Relaxed structures from a DFT study of N at the Σ9 (221)[1-10] symmetric tilt grain boundary in fcc Cu

They can include metastable forms and reference structures, such as a clean host or a free molecule. Learned potentials proposed many of the starting structures, and made any amorphous part.

A periodic cell (Cu160N), relaxed in r2SCAN with the first 24 atoms held:
161
Lattice="5.0567 7.5851 0 -5.0567 7.5851 0 0 0 24.3459" pbc="T T T"
Cu 0 0.867 0.545
Cu -2.528 8.452 0.545
Cu 0 8.452 0.545
Cu 2.528 8.452 0.545
Cu -1.264 2.915 1.049
Cu 1.264 2.915 1.049
Cu -1.264 10.5 1.049
Cu 1.264 10.5 1.049
Cu -2.529 5.087 1.557
Cu 0 5.087 1.557
Cu 2.529 5.087 1.557
Cu 0 12.672 1.557
Cu -3.793 8.88 22.789
Cu -1.264 8.88 22.789
Cu 1.264 8.88 22.789
Cu 3.793 8.88 22.789
Cu -2.529 6.708 23.297
Cu 0 6.707 23.297
Cu 2.529 6.708 23.297
Cu 0 14.293 23.297
Cu -1.264 4.66 23.801
Cu 1.264 4.66 23.801
Cu -1.264 12.245 23.801
Cu 1.264 12.245 23.801
Cu -3.79 7.143 2.214
Cu -1.261 7.142 2.213
Cu 1.267 7.142 2.212
Cu 3.795 7.142 2.212
Cu 0.005 1.676 2.856
Cu -2.523 9.261 2.855
Cu 0.007 9.259 2.856
Cu 2.533 9.259 2.856
Cu -1.26 3.809 3.382
Cu 1.27 3.809 3.384
Cu -1.258 11.394 3.38
Cu 1.27 11.395 3.381
Cu -2.523 5.902 3.982
Cu 0.007 5.903 3.982
Cu 2.536 5.902 3.981
Cu 0.006 13.488 3.982
Cu -3.783 7.994 4.612
Cu -1.256 7.994 4.611
Cu 1.274 7.992 4.613
Cu 3.803 7.994 4.612
Cu 0.01 2.534 5.186
Cu -2.518 10.119 5.186
Cu 0.012 10.121 5.184
Cu 2.537 10.121 5.184
Cu -1.255 4.645 5.761
Cu 1.274 4.647 5.765
Cu -1.253 12.229 5.76
Cu 1.274 12.231 5.764
Cu -2.515 6.736 6.387
Cu 0.011 6.736 6.386
Cu 2.544 6.735 6.386
Cu 0.013 14.321 6.387
Cu -3.78 8.836 6.973
Cu -1.249 8.838 6.973
Cu 1.279 8.838 6.976
Cu 3.805 8.838 6.975
Cu 0.012 3.384 7.537
Cu -2.511 10.969 7.536
Cu 0.013 10.968 7.539
Cu 2.543 10.968 7.54
Cu -1.248 5.483 8.16
Cu 1.281 5.482 8.161
Cu -1.246 13.067 8.16
Cu 1.281 13.071 8.161
Cu -5.04 7.573 8.792
Cu -2.509 7.573 8.79
Cu 0.023 7.561 8.78
Cu 2.543 7.56 8.781
Cu -1.245 2.11 9.307
Cu 1.282 2.126 9.29
Cu -1.246 9.696 9.306
Cu 1.283 9.7 9.302
Cu -2.512 4.238 9.92
Cu 2.558 4.248 9.921
Cu 0.012 4.25 9.922
Cu 0.024 11.823 9.92
Cu -3.769 6.269 10.597
Cu -1.246 6.298 10.598
Cu 1.288 6.273 10.615
Cu 3.82 6.296 10.599
Cu 0.015 0.883 11.142
Cu -2.496 8.47 11.138
Cu 0.028 8.454 11.115
Cu 2.55 8.455 11.116
Cu -1.282 2.96 11.603
Cu 1.286 3.018 11.578
Cu -1.199 10.543 11.603
Cu 1.287 10.51 11.615
Cu -2.484 6.659 12.711
Cu 0.021 6.706 12.714
Cu 2.548 6.707 12.714
N -3.768 8.921 12.679
Cu -0.006 14.24 12.712
Cu -1.237 4.654 13.247
Cu -1.251 12.236 13.248
Cu 1.285 12.233 13.238
Cu 1.285 4.682 13.258
Cu -0.022 2.491 13.725
Cu -2.466 10.075 13.728
Cu 0.032 10.063 13.734
Cu 2.537 10.065 13.735
Cu -3.774 7.981 14.42
Cu -1.221 7.989 14.427
Cu 1.283 8.007 14.398
Cu 3.787 7.99 14.426
Cu -2.515 5.887 15.049
Cu 0.017 5.891 15.049
Cu 2.545 5.891 15.049
Cu 0.019 13.472 15.05
Cu -1.241 3.746 15.561
Cu 1.28 3.755 15.576
Cu -1.255 11.33 15.561
Cu 1.279 11.34 15.578
Cu 0.012 1.666 16.181
Cu -2.511 9.25 16.182
Cu 0.017 9.251 16.174
Cu 2.543 9.251 16.174
Cu -3.779 7.163 16.798
Cu -1.254 7.155 16.812
Cu 1.277 7.16 16.807
Cu 3.808 7.156 16.811
Cu -2.513 5.028 17.374
Cu 0.01 5.032 17.377
Cu 2.543 5.033 17.377
Cu 0.009 12.612 17.374
Cu -1.254 2.925 17.959
Cu 1.276 2.927 17.961
Cu -1.25 10.509 17.959
Cu 1.277 10.509 17.956
Cu 0.01 0.839 18.585
Cu -2.518 8.423 18.586
Cu 0.009 8.424 18.582
Cu 2.54 8.424 18.582
Cu -3.783 6.314 19.154
Cu -1.257 6.318 19.165
Cu 1.274 6.316 19.164
Cu 3.803 6.318 19.166
Cu -2.522 4.19 19.733
Cu 0.006 4.191 19.733
Cu 2.538 4.191 19.733
Cu 0.01 11.775 19.733
Cu -1.259 2.101 20.367
Cu 1.27 2.102 20.365
Cu -1.258 9.685 20.366
Cu 1.27 9.685 20.363
Cu 0.006 0.011 20.966
Cu -2.525 7.595 20.966
Cu 0.005 7.594 20.967
Cu 2.534 7.595 20.966
Cu -1.262 5.462 21.489
Cu 1.269 5.46 21.492
Cu -1.258 13.047 21.49
Cu 1.268 13.049 21.49
Cu 0.002 3.347 22.134
Cu -2.526 10.931 22.134
Cu 0.003 10.931 22.134
Cu 2.53 10.931 22.133

A periodic cell (Cu160N), relaxed in r2SCAN with the first 24 atoms held:
161
Lattice="5.0567 7.5851 0 -5.0567 7.5851 0 0 0 24.3459" pbc="T T T"
Cu 0 0.867 0.545
Cu -2.528 8.452 0.545
Cu 0 8.452 0.545
Cu 2.528 8.452 0.545
Cu -1.264 2.915 1.049
Cu 1.264 2.915 1.049
Cu -1.264 10.5 1.049
Cu 1.264 10.5 1.049
Cu -2.529 5.087 1.557
Cu 0 5.087 1.557
Cu 2.529 5.087 1.557
Cu 0 12.672 1.557
Cu -3.793 8.88 22.789
Cu -1.264 8.88 22.789
Cu 1.264 8.88 22.789
Cu 3.793 8.88 22.789
Cu -2.529 6.708 23.297
Cu 0 6.707 23.297
Cu 2.529 6.708 23.297
Cu 0 14.293 23.297
Cu -1.264 4.66 23.801
Cu 1.264 4.66 23.801
Cu -1.264 12.245 23.801
Cu 1.264 12.245 23.801
Cu -3.789 7.141 2.213
Cu -1.262 7.141 2.212
Cu 1.267 7.14 2.211
Cu 3.796 7.141 2.21
Cu 0.006 1.674 2.853
Cu -2.523 9.259 2.853
Cu 0.005 9.26 2.856
Cu 2.536 9.26 2.855
Cu -1.257 3.81 3.379
Cu 1.271 3.81 3.379
Cu -1.258 11.395 3.377
Cu 1.271 11.393 3.382
Cu -2.523 5.9 3.981
Cu 0.006 5.902 3.981
Cu 2.537 5.901 3.981
Cu 0.009 13.486 3.981
Cu -3.783 7.993 4.613
Cu -1.257 7.992 4.609
Cu 1.274 7.996 4.609
Cu 3.805 7.993 4.608
Cu 0.012 2.537 5.18
Cu -2.517 10.123 5.179
Cu 0.009 10.123 5.183
Cu 2.544 10.123 5.183
Cu -1.253 4.642 5.764
Cu 1.276 4.642 5.759
Cu -1.25 12.228 5.763
Cu 1.277 12.227 5.771
Cu -2.514 6.731 6.387
Cu 0.01 6.737 6.38
Cu 2.547 6.737 6.38
Cu 0.015 14.317 6.386
Cu -3.776 8.847 6.965
Cu -1.252 8.847 6.964
Cu 1.28 8.847 6.962
Cu 3.813 8.847 6.964
Cu 0.017 3.386 7.549
Cu -2.512 10.97 7.547
Cu 0.018 10.963 7.548
Cu 2.545 10.963 7.548
Cu 1.282 5.489 8.137
Cu -1.247 5.471 8.17
Cu -1.242 13.056 8.166
Cu 1.283 13.057 8.172
Cu -5.033 7.567 8.76
Cu -2.512 7.566 8.761
Cu 0.01 7.587 8.754
Cu 2.559 7.586 8.752
Cu -1.232 2.121 9.31
Cu 1.286 2.089 9.301
Cu -1.253 9.705 9.308
Cu 1.287 9.694 9.307
Cu -2.508 4.219 9.947
Cu 2.586 4.233 9.943
Cu 0.03 11.804 9.946
Cu -0.008 4.233 9.954
Cu 1.286 6.405 10.549
Cu -3.768 6.269 10.603
Cu -1.27 6.313 10.585
Cu 3.848 6.311 10.582
Cu 0.022 0.835 11.121
Cu -2.491 8.422 11.12
Cu 0.026 8.466 11.114
Cu 2.56 8.463 11.114
N 1.302 4.684 11.346
Cu 1.292 10.508 11.633
Cu 1.29 2.797 11.661
Cu -1.265 2.892 11.653
Cu -1.211 10.48 11.65
Cu -2.516 6.68 12.722
Cu -0.005 6.721 12.725
Cu 2.563 6.717 12.723
Cu 0.016 14.263 12.72
Cu 1.28 12.229 13.247
Cu -1.279 4.637 13.277
Cu 1.279 4.641 13.277
Cu -1.22 12.221 13.28
Cu 0.025 10.053 13.749
Cu 2.541 10.054 13.749
Cu 0.004 2.465 13.772
Cu -2.494 10.049 13.772
Cu -3.778 8.003 14.399
Cu -1.247 7.997 14.406
Cu 1.281 8.001 14.406
Cu 3.807 7.997 14.404
Cu 0.014 5.888 15.048
Cu 2.543 5.889 15.048
Cu -2.519 5.896 15.054
Cu 0.019 13.481 15.053
Cu -1.251 3.752 15.587
Cu 1.278 3.758 15.579
Cu -1.251 11.336 15.588
Cu 1.278 11.339 15.58
Cu 0.012 1.659 16.181
Cu -2.516 9.244 16.181
Cu 0.014 9.246 16.177
Cu 2.542 9.247 16.177
Cu -3.782 7.16 16.811
Cu -1.252 7.157 16.809
Cu 1.275 7.158 16.811
Cu 3.803 7.157 16.809
Cu -2.517 5.032 17.379
Cu 0.01 5.033 17.382
Cu 2.538 5.033 17.383
Cu 0.009 12.618 17.379
Cu -1.255 2.924 17.963
Cu 1.274 2.924 17.959
Cu -1.255 10.509 17.963
Cu 1.274 10.509 17.962
Cu 0.007 0.839 18.586
Cu -2.522 8.423 18.585
Cu 0.008 8.424 18.584
Cu 2.537 8.425 18.584
Cu -3.785 6.315 19.164
Cu -1.256 6.317 19.167
Cu 1.272 6.316 19.166
Cu 3.799 6.317 19.167
Cu -2.522 4.19 19.736
Cu 0.007 4.191 19.735
Cu 2.534 4.19 19.735
Cu 0.006 11.775 19.736
Cu -1.26 2.102 20.367
Cu 1.268 2.101 20.367
Cu -1.26 9.686 20.366
Cu 1.269 9.685 20.365
Cu 0.005 0.01 20.967
Cu -2.524 7.595 20.966
Cu 0.005 7.596 20.966
Cu 2.533 7.595 20.966
Cu -1.26 5.462 21.491
Cu 1.268 5.462 21.491
Cu -1.262 13.047 21.491
Cu 1.267 13.047 21.491
Cu 0.001 3.347 22.135
Cu -2.527 10.932 22.134
Cu 0.002 10.931 22.135
Cu 2.529 10.931 22.136

A periodic cell (Cu160N), relaxed in r2SCAN with the first 24 atoms held:
161
Lattice="5.0567 7.5851 0 -5.0567 7.5851 0 0 0 24.3459" pbc="T T T"
Cu 0 0.867 0.545
Cu -2.528 8.452 0.545
Cu 0 8.452 0.545
Cu 2.528 8.452 0.545
Cu -1.264 2.915 1.049
Cu 1.264 2.915 1.049
Cu -1.264 10.5 1.049
Cu 1.264 10.5 1.049
Cu -2.529 5.087 1.557
Cu 0 5.087 1.557
Cu 2.529 5.087 1.557
Cu 0 12.672 1.557
Cu -3.793 8.88 22.789
Cu -1.264 8.88 22.789
Cu 1.264 8.88 22.789
Cu 3.793 8.88 22.789
Cu -2.529 6.708 23.297
Cu 0 6.707 23.297
Cu 2.529 6.708 23.297
Cu 0 14.293 23.297
Cu -1.264 4.66 23.801
Cu 1.264 4.66 23.801
Cu -1.264 12.245 23.801
Cu 1.264 12.245 23.801
Cu -3.793 7.134 2.209
Cu -1.264 7.136 2.209
Cu 1.266 7.135 2.209
Cu 3.797 7.134 2.208
Cu 0.004 1.662 2.85
Cu 2.533 9.246 2.85
Cu -2.524 9.246 2.851
Cu 0.004 9.252 2.855
Cu -1.26 3.794 3.374
Cu 1.27 3.793 3.375
Cu -1.262 11.381 3.38
Cu 1.271 11.381 3.379
Cu -2.525 5.883 3.976
Cu 0.005 5.883 3.971
Cu 2.536 5.884 3.975
Cu 0.006 13.467 3.985
Cu -3.786 7.97 4.605
Cu -1.259 7.972 4.605
Cu 1.274 7.974 4.606
Cu 3.801 7.97 4.604
Cu 0.009 2.506 5.172
Cu -2.52 10.095 5.174
Cu 0.009 10.1 5.183
Cu 2.538 10.094 5.175
Cu -1.259 4.613 5.749
Cu 1.278 4.613 5.748
Cu -1.251 12.198 5.768
Cu 1.271 12.198 5.768
Cu -2.527 6.702 6.38
Cu 0.01 6.709 6.354
Cu 2.55 6.702 6.379
Cu 0.012 14.285 6.386
Cu -3.78 8.799 6.964
Cu -1.261 8.818 6.96
Cu 1.286 8.817 6.959
Cu 3.804 8.799 6.964
Cu 0.013 3.313 7.516
Cu -2.512 10.924 7.533
Cu 0.013 10.929 7.548
Cu 2.538 10.926 7.534
Cu -1.303 5.416 8.122
Cu 1.335 5.417 8.12
Cu -1.237 13.013 8.179
Cu 1.268 13.014 8.18
Cu 0.017 7.63 8.739
Cu -2.534 7.528 8.782
Cu 2.568 7.527 8.782
Cu 0.016 15.098 8.779
Cu -1.264 2.053 9.301
Cu 1.297 2.051 9.301
Cu -1.25 9.681 9.313
Cu 1.282 9.68 9.312
N 0.018 5.853 9.482
Cu 0.017 4.027 9.966
Cu -2.544 4.176 9.962
Cu 2.579 4.175 9.96
Cu 0.019 11.788 9.971
Cu 3.83 6.257 10.65
Cu -3.792 6.259 10.652
Cu -1.328 6.232 10.778
Cu 1.366 6.235 10.776
Cu 0.021 0.86 11.099
Cu -2.501 8.431 11.115
Cu 2.545 8.43 11.113
Cu 0.021 8.454 11.14
Cu -1.263 2.867 11.671
Cu 1.304 2.867 11.67
Cu -1.241 10.476 11.655
Cu 1.284 10.475 11.655
Cu -2.54 6.763 12.776
Cu 0.015 6.771 12.799
Cu 2.569 6.763 12.776
Cu 0.013 14.348 12.753
Cu -1.257 4.693 13.214
Cu 1.283 4.692 13.213
Cu -1.247 12.27 13.211
Cu 1.273 12.271 13.21
Cu 0.016 2.533 13.767
Cu -2.51 10.11 13.77
Cu 0.016 10.099 13.76
Cu 2.541 10.111 13.77
Cu -3.784 8.063 14.435
Cu -1.256 8.056 14.441
Cu 1.284 8.056 14.44
Cu 3.812 8.064 14.435
Cu 0.011 13.511 15.039
Cu -2.523 5.923 15.055
Cu 0.011 5.917 15.063
Cu 2.545 5.923 15.055
Cu -1.255 3.797 15.577
Cu 1.277 3.798 15.577
Cu -1.251 11.381 15.572
Cu 1.273 11.381 15.571
Cu 0.011 1.711 16.198
Cu -2.517 9.293 16.196
Cu 0.012 9.291 16.194
Cu 2.539 9.294 16.197
Cu -3.787 7.191 16.812
Cu -1.257 7.189 16.817
Cu 1.273 7.189 16.816
Cu 3.805 7.191 16.812
Cu -2.521 5.062 17.382
Cu 0.008 5.06 17.387
Cu 2.537 5.061 17.383
Cu 0.009 12.649 17.374
Cu -1.257 2.958 17.969
Cu 1.273 2.958 17.969
Cu -1.255 10.543 17.967
Cu 1.272 10.543 17.966
Cu 0.006 0.866 18.59
Cu -2.523 8.45 18.587
Cu 0.007 8.45 18.589
Cu 2.535 8.449 18.587
Cu -3.787 6.339 19.165
Cu -1.259 6.339 19.169
Cu 1.27 6.339 19.169
Cu 3.799 6.339 19.165
Cu -2.523 4.212 19.74
Cu 0.006 4.211 19.741
Cu 2.535 4.211 19.74
Cu 0.006 11.798 19.736
Cu -1.262 2.118 20.369
Cu 1.268 2.118 20.369
Cu -1.262 9.703 20.366
Cu 1.269 9.703 20.366
Cu 0.002 0.024 20.967
Cu -2.525 7.609 20.968
Cu 0.003 7.609 20.97
Cu 2.531 7.609 20.968
Cu -1.261 5.472 21.494
Cu 1.268 5.472 21.494
Cu -1.262 13.058 21.493
Cu 1.268 13.058 21.493
Cu 0.001 3.351 22.138
Cu -2.527 10.936 22.138
Cu 0.001 10.938 22.133
Cu 2.529 10.936 22.139

A periodic cell (Cu160N), relaxed in r2SCAN with the first 24 atoms held:
161
Lattice="5.0567 7.5851 0 -5.0567 7.5851 0 0 0 24.3459" pbc="T T T"
Cu 0 0.867 0.545
Cu -2.528 8.452 0.545
Cu 0 8.452 0.545
Cu 2.528 8.452 0.545
Cu -1.264 2.915 1.049
Cu 1.264 2.915 1.049
Cu -1.264 10.5 1.049
Cu 1.264 10.5 1.049
Cu -2.529 5.087 1.557
Cu 0 5.087 1.557
Cu 2.529 5.087 1.557
Cu 0 12.672 1.557
Cu -3.793 8.88 22.789
Cu -1.264 8.88 22.789
Cu 1.264 8.88 22.789
Cu 3.793 8.88 22.789
Cu -2.529 6.708 23.297
Cu 0 6.707 23.297
Cu 2.529 6.708 23.297
Cu 0 14.293 23.297
Cu -1.264 4.66 23.801
Cu 1.264 4.66 23.801
Cu -1.264 12.245 23.801
Cu 1.264 12.245 23.801
Cu -3.806 7.135 2.205
Cu -1.277 7.137 2.213
Cu 1.251 7.138 2.208
Cu 3.779 7.138 2.207
Cu -2.549 9.247 2.848
Cu -0.021 1.666 2.85
Cu -0.022 9.25 2.856
Cu 2.509 9.254 2.854
Cu -1.294 3.799 3.381
Cu 1.235 3.796 3.377
Cu -1.294 11.378 3.377
Cu 1.234 11.381 3.384
Cu -2.566 5.89 3.976
Cu -0.036 5.896 3.981
Cu 2.49 5.891 3.973
Cu -0.039 13.473 3.972
Cu -3.838 7.974 4.601
Cu -1.305 7.979 4.62
Cu 1.221 7.983 4.61
Cu 3.748 7.979 4.606
Cu -0.051 2.511 5.177
Cu -2.576 10.079 5.171
Cu -0.054 10.092 5.191
Cu 2.478 10.1 5.19
Cu 1.202 4.621 5.744
Cu -1.329 12.204 5.743
Cu -1.325 4.636 5.753
Cu 1.198 12.211 5.756
Cu -2.601 6.722 6.376
Cu -0.065 6.73 6.399
Cu 2.458 6.717 6.371
Cu -0.071 14.3 6.373
Cu -3.872 8.792 6.971
Cu -1.323 8.79 7.031
Cu 1.201 8.809 6.996
Cu 3.722 8.806 6.978
Cu -0.099 3.345 7.512
Cu -2.617 10.885 7.477
Cu -0.107 10.926 7.527
Cu 2.445 10.96 7.524
Cu 1.161 5.447 8.114
Cu -1.37 5.493 8.141
Cu -1.36 13.038 8.114
Cu 1.168 13.056 8.139
Cu 2.476 7.505 8.791
Cu 4.961 7.52 8.811
Cu -2.635 7.555 8.816
Cu -0.032 7.562 8.865
Cu 1.078 2.053 9.304
Cu 1.148 9.738 9.28
Cu 3.615 9.651 9.306
Cu -1.397 9.621 9.427
Cu 2.39 4.108 9.721
Cu -0.199 4.182 9.833
Cu -0.119 11.784 9.842
Cu -2.665 4.244 9.916
Cu -3.837 6.247 10.611
Cu 3.78 6.151 10.611
Cu -1.332 6.291 10.598
Cu 1.352 5.928 10.682
N 0.262 7.487 10.864
Cu 2.054 8.403 11.134
Cu -0.437 0.837 11.181
Cu -3.01 8.507 11.261
Cu -1.567 2.915 11.602
Cu 0.953 3.059 11.569
Cu 0.984 10.597 11.617
Cu -1.609 10.882 11.599
Cu -0.699 8.746 11.95
Cu -2.326 6.742 12.745
Cu 0.255 6.685 12.731
Cu 2.807 6.763 12.729
Cu 0.244 14.355 12.735
Cu -0.997 4.626 13.174
Cu 1.574 4.652 13.208
Cu 1.539 12.256 13.223
Cu -0.963 12.307 13.302
Cu 0.1 2.458 13.729
Cu -2.406 10.016 13.683
Cu 0.113 10.135 13.835
Cu 2.615 10.07 13.774
Cu -3.63 8.023 14.44
Cu -1.087 8.018 14.426
Cu 1.416 8.025 14.421
Cu 3.946 8.03 14.434
Cu -2.348 5.897 15.042
Cu 0.166 5.887 15.015
Cu 2.683 5.916 15.045
Cu 0.182 13.511 15.07
Cu 1.395 3.75 15.534
Cu -1.139 3.763 15.552
Cu -1.159 11.373 15.595
Cu 1.387 11.375 15.59
Cu 0.126 1.682 16.183
Cu -2.394 9.269 16.18
Cu 0.125 9.276 16.206
Cu 2.647 9.27 16.191
Cu -3.662 7.176 16.82
Cu -1.14 7.171 16.806
Cu 1.376 7.17 16.807
Cu 3.909 7.174 16.816
Cu -2.422 5.047 17.376
Cu 0.101 5.038 17.352
Cu 2.617 5.049 17.373
Cu 0.099 12.636 17.391
Cu -1.172 2.939 17.957
Cu 1.357 2.939 17.952
Cu -1.173 10.529 17.969
Cu 1.358 10.53 17.972
Cu 0.085 0.852 18.587
Cu -2.441 8.438 18.588
Cu 0.084 8.435 18.589
Cu 2.611 8.435 18.586
Cu -3.717 6.328 19.168
Cu -1.19 6.326 19.161
Cu 1.331 6.326 19.162
Cu 3.862 6.327 19.167
Cu -2.466 4.203 19.735
Cu 0.061 4.202 19.725
Cu 2.587 4.201 19.73
Cu 0.06 11.787 19.743
Cu -1.215 2.11 20.364
Cu 1.314 2.111 20.363
Cu -1.214 9.696 20.368
Cu 1.314 9.694 20.368
Cu -5.017 7.602 20.967
Cu -2.487 7.603 20.967
Cu 0.039 7.602 20.968
Cu 2.567 7.601 20.966
Cu -1.233 5.468 21.491
Cu 1.294 5.466 21.489
Cu -1.235 13.051 21.493
Cu 1.296 13.052 21.492
Cu 0.017 3.35 22.131
Cu -2.512 10.935 22.133
Cu 0.017 10.934 22.138
Cu 2.547 10.935 22.135

A periodic cell (Cu160N), relaxed in r2SCAN with the first 24 atoms held:
161
Lattice="5.0567 7.5851 0 -5.0567 7.5851 0 0 0 24.3459" pbc="T T T"
Cu 0 0.867 0.545
Cu -2.528 8.452 0.545
Cu 0 8.452 0.545
Cu 2.528 8.452 0.545
Cu -1.264 2.915 1.049
Cu 1.264 2.915 1.049
Cu -1.264 10.5 1.049
Cu 1.264 10.5 1.049
Cu -2.529 5.087 1.557
Cu 0 5.087 1.557
Cu 2.529 5.087 1.557
Cu 0 12.672 1.557
Cu -3.793 8.88 22.789
Cu -1.264 8.88 22.789
Cu 1.264 8.88 22.789
Cu 3.793 8.88 22.789
Cu -2.529 6.708 23.297
Cu 0 6.707 23.297
Cu 2.529 6.708 23.297
Cu 0 14.293 23.297
Cu -1.264 4.66 23.801
Cu 1.264 4.66 23.801
Cu -1.264 12.245 23.801
Cu 1.264 12.245 23.801
Cu -3.789 7.139 2.205
Cu -1.262 7.141 2.209
Cu 1.267 7.14 2.208
Cu 3.795 7.139 2.205
Cu 0.006 1.672 2.849
Cu -2.523 9.257 2.848
Cu 2.535 9.257 2.85
Cu 0.006 9.255 2.856
Cu -1.259 3.806 3.377
Cu 1.271 3.805 3.377
Cu -1.255 11.389 3.376
Cu 1.268 11.389 3.377
Cu -2.522 5.896 3.973
Cu 0.007 5.902 3.977
Cu 2.536 5.895 3.971
Cu 0.007 13.483 3.972
Cu -3.782 7.987 4.6
Cu -1.256 7.99 4.608
Cu 1.277 7.99 4.608
Cu 3.803 7.986 4.599
Cu 0.011 2.525 5.17
Cu -2.513 10.114 5.174
Cu 0.013 10.113 5.188
Cu 2.537 10.113 5.175
Cu -1.254 4.638 5.752
Cu 1.278 4.639 5.753
Cu -1.25 12.226 5.751
Cu 1.275 12.225 5.752
Cu -2.513 6.726 6.37
Cu 0.015 6.729 6.378
Cu 2.544 6.725 6.371
Cu 0.015 14.312 6.376
Cu -3.77 8.828 6.95
Cu -1.244 8.828 6.975
Cu 1.276 8.827 6.976
Cu 3.803 8.828 6.952
Cu 0.015 3.377 7.506
Cu -2.496 10.963 7.523
Cu 0.017 10.966 7.534
Cu 2.53 10.964 7.525
Cu -1.256 5.476 8.146
Cu 1.294 5.476 8.144
Cu -1.242 13.058 8.156
Cu 1.281 13.059 8.157
Cu 0.021 7.543 8.778
Cu -2.503 7.551 8.764
Cu 2.545 7.551 8.765
Cu 0.02 15.129 8.764
Cu -1.317 2.092 9.257
Cu 1.364 2.089 9.254
Cu -1.223 9.687 9.303
Cu 1.267 9.689 9.305
Cu -2.541 4.245 9.936
Cu 2.591 4.245 9.932
Cu 0.024 4.348 9.912
Cu 0.024 11.812 9.933
N 0.026 2.561 10.56
Cu -3.771 6.277 10.608
Cu -1.256 6.305 10.607
Cu 1.302 6.303 10.605
Cu 3.818 6.277 10.608
Cu -2.456 8.434 11.13
Cu 0.03 8.441 11.122
Cu 2.513 8.431 11.129
Cu 0.029 0.769 11.209
Cu -1.194 10.499 11.637
Cu 1.25 10.499 11.64
Cu -1.392 2.942 11.736
Cu 1.446 2.953 11.731
Cu -2.529 6.685 12.723
Cu 0.012 6.697 12.721
Cu 2.552 6.684 12.722
Cu 0.011 14.2 12.739
Cu -1.251 4.68 13.313
Cu 1.275 4.68 13.316
Cu -1.27 12.203 13.261
Cu 1.293 12.205 13.264
Cu 0.018 2.517 13.798
Cu -2.488 10.07 13.798
Cu 0.018 10.053 13.771
Cu 2.523 10.073 13.799
Cu -3.789 8.012 14.387
Cu -1.256 7.997 14.404
Cu 1.283 7.998 14.403
Cu 3.814 8.013 14.386
Cu -2.533 5.909 15.067
Cu 0.012 5.911 15.074
Cu 2.557 5.909 15.066
Cu 0.011 13.469 15.055
Cu -1.255 3.767 15.61
Cu 1.28 3.767 15.61
Cu -1.246 11.348 15.607
Cu 1.271 11.347 15.609
Cu 0.011 1.665 16.182
Cu -2.519 9.247 16.184
Cu 0.011 9.245 16.177
Cu 2.54 9.247 16.184
Cu -3.79 7.167 16.812
Cu -1.258 7.165 16.82
Cu 1.276 7.165 16.82
Cu 3.808 7.168 16.812
Cu -2.52 5.042 17.39
Cu 0.009 5.042 17.396
Cu 2.538 5.042 17.39
Cu 0.009 12.63 17.397
Cu -1.256 2.929 17.97
Cu 1.272 2.928 17.971
Cu -1.254 10.512 17.968
Cu 1.27 10.511 17.969
Cu 0.005 0.846 18.591
Cu -2.525 8.428 18.589
Cu 0.007 8.428 18.589
Cu 2.537 8.428 18.588
Cu -3.784 6.325 19.172
Cu -1.257 6.324 19.174
Cu 1.271 6.323 19.174
Cu 3.797 6.325 19.173
Cu -2.524 4.194 19.74
Cu 0.006 4.194 19.743
Cu 2.536 4.194 19.739
Cu 0.005 11.78 19.742
Cu -1.262 2.105 20.371
Cu 1.268 2.105 20.371
Cu -1.261 9.688 20.368
Cu 1.268 9.689 20.368
Cu 0.004 0.014 20.968
Cu -2.524 7.6 20.972
Cu 0.004 7.599 20.971
Cu 2.532 7.6 20.971
Cu -1.262 5.463 21.494
Cu 1.269 5.463 21.494
Cu -1.262 13.049 21.494
Cu 1.267 13.049 21.494
Cu 0.001 3.347 22.139
Cu -2.527 10.932 22.139
Cu 0.001 10.932 22.137
Cu 2.528 10.932 22.14
